Relaxed surfaces of Ba3KO2 (Pmmn)

Miller indices refer to the conventional cell with roughly a = 4.3 Å, b = 14.2 Å, c = 9.1 Å. A slab's termination, or an adsorbate's site, needn't be the most stable one. Unless it was free, the lattice is the bulk crystal's, which may come from another functional.

A (001) slab (12 Ba, 4 K and 8 O atoms), relaxed in r2SCAN:
24
Lattice="4.3228 0 0 0 14.5774 0 0 0 33.0633" pbc="T T F"
K 3.242 10.933 7.819
Ba 1.081 0.284 10.47
Ba 1.081 7.005 10.47
O 3.242 1.182 11.463
O 3.242 6.106 11.463
Ba 3.242 3.644 11.989
Ba 1.081 10.933 12.186
O 1.081 8.406 12.51
O 1.081 13.46 12.51
Ba 3.242 7.559 13.569
Ba 3.242 14.307 13.569
K 1.081 3.644 16.273
K 3.242 10.933 16.79
Ba 1.081 0.27 19.494
Ba 1.081 7.018 19.494
O 3.242 1.118 20.553
O 3.242 6.171 20.553
Ba 3.242 3.644 20.877
Ba 1.081 10.933 21.074
O 1.081 8.471 21.601
O 1.081 13.395 21.601
Ba 3.242 7.573 22.593
Ba 3.242 14.293 22.593
K 1.081 3.644 25.245

A (001) slab (12 Ba, 4 K and 8 O atoms), relaxed in r2SCAN:
24
Lattice="4.3228 0 0 0 14.5774 0 0 0 34.5301" pbc="T T F"
K 1.081 3.644 7.834
Ba 1.081 0.182 11.264
Ba 1.081 7.106 11.264
O 3.242 1.097 12.21
O 3.242 6.192 12.21
Ba 3.242 3.644 12.35
Ba 1.081 10.933 13.298
O 1.081 8.405 13.381
O 1.081 13.461 13.381
Ba 3.242 7.46 14.39
Ba 3.242 14.406 14.39
K 1.081 3.644 16.803
K 3.242 10.933 17.727
Ba 1.081 0.171 20.14
Ba 1.081 7.117 20.14
O 3.242 1.116 21.149
O 3.242 6.173 21.149
Ba 3.242 3.644 21.232
Ba 1.081 10.933 22.18
O 1.081 8.386 22.32
O 1.081 13.48 22.32
Ba 3.242 7.471 23.266
Ba 3.242 14.395 23.266
K 3.242 10.933 26.696

A (101) slab (18 Ba, 6 K and 12 O atoms), relaxed in r2SCAN with the first 12 atoms held:
36
Lattice="9.9828 0 0 0 14.5774 0 0 0 26.0187" pbc="T T F"
O 8.082 8.421 11.797
O 8.082 13.445 11.797
K 3.257 10.933 11.876
Ba 8.319 10.933 11.91
Ba 0.003 0.226 12.711
Ba 0.003 7.063 12.711
Ba 6.236 7.514 13.308
Ba 6.236 14.352 13.308
K 2.982 3.644 14.142
Ba 7.903 3.644 14.108
O 8.14 1.132 14.222
O 8.14 6.156 14.222
Ba 9.962 10.933 7.392
K 5.051 10.933 7.5
O 0.02 8.851 8.569
O 0.02 13.016 8.569
Ba 1.838 7.445 9.102
Ba 1.838 14.421 9.102
Ba 8.097 7.575 9.447
Ba 8.097 14.291 9.447
K 4.963 3.644 10.001
Ba 0.094 3.644 10.077
O 0.095 1.111 10.278
O 0.095 6.177 10.278
O 6.144 8.4 15.741
O 6.144 13.466 15.741
Ba 6.145 10.933 15.941
K 1.276 10.933 16.017
Ba 8.125 0.287 16.572
Ba 8.125 7.002 16.572
Ba 4.401 0.157 16.917
Ba 4.401 7.132 16.917
O 6.219 1.562 17.45
O 6.219 5.727 17.45
K 1.188 3.644 18.519
Ba 6.26 3.644 18.627
